Relaxed structures from a DFT study of N on O's site in amorphous In-Ga-Zn oxide (In:Ga:Zn = 2:1:1)

They can include metastable forms and reference structures, such as a clean host or a free molecule. Learned potentials proposed many of the starting structures, and made any amorphous part.

A periodic cell (Ga18In36NO98Zn18, charge -1), relaxed in HSE06:
171
Lattice="13.0108 0 0 0 13.0108 0 0 0 13.0108" pbc="T T T"
In 12.239 0.596 0.158
O 7.364 3.339 0.195
Zn 5.212 6.338 0.248
O 5.8 10.46 0.207
Zn 8.053 5.158 0.297
O 8.949 6.917 0.259
O 11.668 6.864 0.429
Zn 4.333 3.196 0.707
O 12.839 4.083 0.735
Zn 10.511 11.069 0.675
In 1.34 10.704 0.769
O 5.39 1.303 0.917
Ga 7.2 1.651 0.923
Ga 0.208 5.867 1.092
O 6.431 7.62 1.096
O 3.236 9.815 1.274
O 4.603 4.953 1.365
Zn 2.437 7.894 1.43
Zn 11.065 3.409 1.457
O 9.601 4.74 1.499
O 0.589 8.805 1.458
Zn 1.031 2.724 1.615
O 2.936 2.406 1.846
O 12.339 11.164 1.843
In 3.516 0.409 1.948
O 12.894 1.061 2.019
In 10.261 6.765 2.101
Zn 6.008 10.689 2.09
O 1.699 6.248 2.158
O 8.319 1.698 2.36
O 9.729 11.766 2.385
O 1.92 11.878 2.544
O 10.407 8.849 2.601
Zn 12.276 9.377 2.764
Ga 0.128 12.48 2.838
O 12.135 5.971 2.882
O 4.781 12.044 2.944
In 8.623 3.682 2.983
O 7.616 9.917 3.048
Ga 5.051 4.92 3.121
In 7.023 7.777 3.053
Zn 9.402 0.422 3.175
O 6.564 3.891 3.229
Ga 9.419 10.222 3.348
O 10.687 3.055 3.389
O 5.23 9.342 3.387
In 3.33 10.369 3.377
O 0.941 3.38 3.484
O 8.596 6.456 3.485
O 5.421 6.623 3.799
O 2.702 8.28 3.804
In 0.888 6.941 3.903
Ga 2.545 2.834 4.14
O 3.027 0.988 4.198
In 12.225 4.259 4.202
O 3.832 4.173 4.266
O 12.981 8.707 4.5
O 12.94 12.383 4.616
Ga 4.193 7.706 4.676
Ga 6.364 9.893 4.8
O 6.553 1.143 5.005
Zn 6.545 3.086 4.982
In 4.812 12.959 4.993
O 8.616 3.877 5.107
O 9.918 10.581 5.125
O 9.689 0.569 5.165
Ga 8.816 5.813 5.233
Zn 1.82 12.689 5.193
O 7.599 8.646 5.346
O 3.296 11.291 5.319
O 10.601 5.896 5.507
O 6.38 11.524 5.542
O 0.335 5.665 5.562
O 5.019 8.979 5.849
In 11.334 11.999 5.814
In 10.099 2.575 5.85
O 12.019 3.165 5.999
O 2.288 3.064 6.092
In 7.838 12.912 6.053
O 4.015 6.618 6.223
Ga 0.434 9.07 6.215
In 3.876 4.512 6.443
O 7.623 6.21 6.51
N 5.786 3.683 6.619
Ga 11.869 6.306 6.695
In 8.864 9.512 6.734
O 2.151 8.921 6.846
O 12.505 10.505 6.946
O 1.291 0.002 6.989
O 4.237 0.52 6.984
In 0.616 4.013 7.125
In 6.018 7.479 7.06
In 3.851 10.218 7.149
O 12.76 7.755 7.357
O 8.729 11.52 7.471
O 11.273 0.069 7.628
In 2.479 1.501 7.676
In 5.451 1.984 7.77
O 9.28 2.796 7.802
O 7.166 0.708 7.931
In 7.156 4.667 7.899
O 10.088 8.307 7.852
O 2.349 5.255 7.955
In 2.878 7.292 7.997
O 12.008 5.149 8.18
O 7.372 8.669 8.22
In 0.731 11.601 8.307
O 4.58 8.538 8.441
O 0.865 2.515 8.533
O 5.755 6.035 8.603
O 5.41 11.003 8.633
Ga 10.011 12.234 8.638
O 3.735 2.824 8.69
In 11.806 8.936 8.821
Zn 12.38 1.336 8.861
Zn 8.726 7.313 8.897
O 2.699 10.902 8.853
Zn 7.074 12.085 9.009
Ga 8.227 1.879 9.052
O 8.755 5.408 9.058
O 6.626 2.948 9.278
In 10.26 4.007 9.338
Ga 6.127 9.375 9.44
O 10.74 10.801 9.536
O 0.317 10.066 9.696
O 9.029 0.284 9.768
In 2.775 4.174 9.819
Zn 12.743 5.884 9.915
O 2.183 7.804 9.94
Ga 4.192 11.721 9.901
O 0.162 12.839 9.892
O 3.306 0.341 10.114
O 11.342 2.352 10.128
O 7.603 10.649 10.25
Ga 2.106 9.64 10.283
Zn 5.525 6.541 10.405
O 11.966 7.591 10.492
O 0.949 4.581 10.625
O 8.691 2.848 10.655
O 9.013 7.983 10.783
O 5.755 12.593 10.795
O 3.768 5.664 10.869
O 11.142 4.962 11.011
O 6.016 8.382 11.014
In 9.541 9.98 10.986
O 3.784 10.305 11.079
Zn 12.225 11.344 11.052
In 6.637 3.605 11.263
In 1.673 0.305 11.352
Ga 2.591 6.885 11.537
In 9.648 1.262 11.623
In 12.513 3.407 11.64
O 4.653 2.961 11.748
In 10.378 6.701 11.738
In 4.632 0.921 11.883
O 6.59 5.625 11.876
O 1.518 9.488 12.035
In 7.125 11.637 12.108
O 11.314 9.864 12.218
O 10.729 12.518 12.212
O 0.734 1.863 12.292
In 12.825 8.38 12.419
O 1.103 6.652 12.541
In 7.527 8.307 12.507
O 0.472 12.036 12.467
O 7.896 0.477 12.661
Ga 4.259 9.554 12.701
O 3.783 7.706 12.788
O 8.557 10.206 12.815
O 10.951 2.258 12.929
O 3.132 12.954 12.929
